Relaxed structures from a DFT study of cleavage through a sheet of Cd on Co sites in the (0001) plane of Co (P63/mmc); 4.78 Cd per nm² or 1 per 4 primitive cells of the plane, neutral cell, cut between atomic planes 1.98 Å apart

They can include metastable forms, forms that only their symmetry keeps from distorting, and reference structures, such as a clean host or a free molecule. Many lattices were held, and may come from another functional. Learned potentials proposed many of the starting structures, and made any amorphous part.

A slab (1 Cd and 31 Co atoms, net moment 49.6 μB), relaxed in PBEsol with the first 8 atoms held:
32
Lattice="4.9146 0 0 2.4573 4.2562 0 0 0 26.4" pbc="T T F"
Co 1.228 0.709 12.203
Co 3.685 0.709 12.203
Co 2.457 2.837 12.203
Co 4.914 2.837 12.203
Co 2.457 1.418 14.188
Co 4.914 1.418 14.188
Co 3.685 3.546 14.188
Co 6.143 3.546 14.188
Co 2.457 1.418 6.296
Co 4.914 1.418 6.296
Co 3.685 3.546 6.297
Co 6.143 3.546 6.296
Co 1.228 0.709 8.223
Co 3.685 0.709 8.227
Co 2.457 2.837 8.223
Co 4.914 2.837 8.223
Co 2.457 1.418 10.233
Co 4.913 1.418 10.233
Co 3.685 3.546 10.235
Co 6.143 3.547 10.233
Co 3.685 0.709 16.148
Co 1.228 0.719 16.177
Co 2.448 2.832 16.177
Co 4.923 2.832 16.177
Co 3.685 3.546 18.121
Co 2.48 1.405 18.161
Co 4.891 1.405 18.161
Co 6.143 3.573 18.161
Co 1.228 0.71 20.051
Co 2.456 2.836 20.051
Co 4.915 2.836 20.051
Cd 3.685 0.709 20.984

A periodic cell of the crystal with a sheet of the guest (CdCo31, net moment 49.1 μB), relaxed in PBEsol with its height free:
{"group": "P-6m2", "cell": {"a": 4.915, "c": 16.091}, "sites": [["Cd", "1d", "1/3", "2/3", 0.5], ["Co", "1c", "1/3", "2/3", 0], ["Co", "2h", "1/3", "2/3", 0.2461], ["Co", "2i", "2/3", "1/3", 0.1225], ["Co", "2i", "2/3", "1/3", 0.3743], ["Co", "3j", 0.3336, 0.1668, 0], ["Co", "3k", 0.3291, 0.1645, 0.5], ["Co", "6n", 0.164, 0.328, 0.3677], ["Co", "6n", 0.1665, 0.333, 0.1233], ["Co", "6n", 0.3346, 0.1673, 0.2473]]}
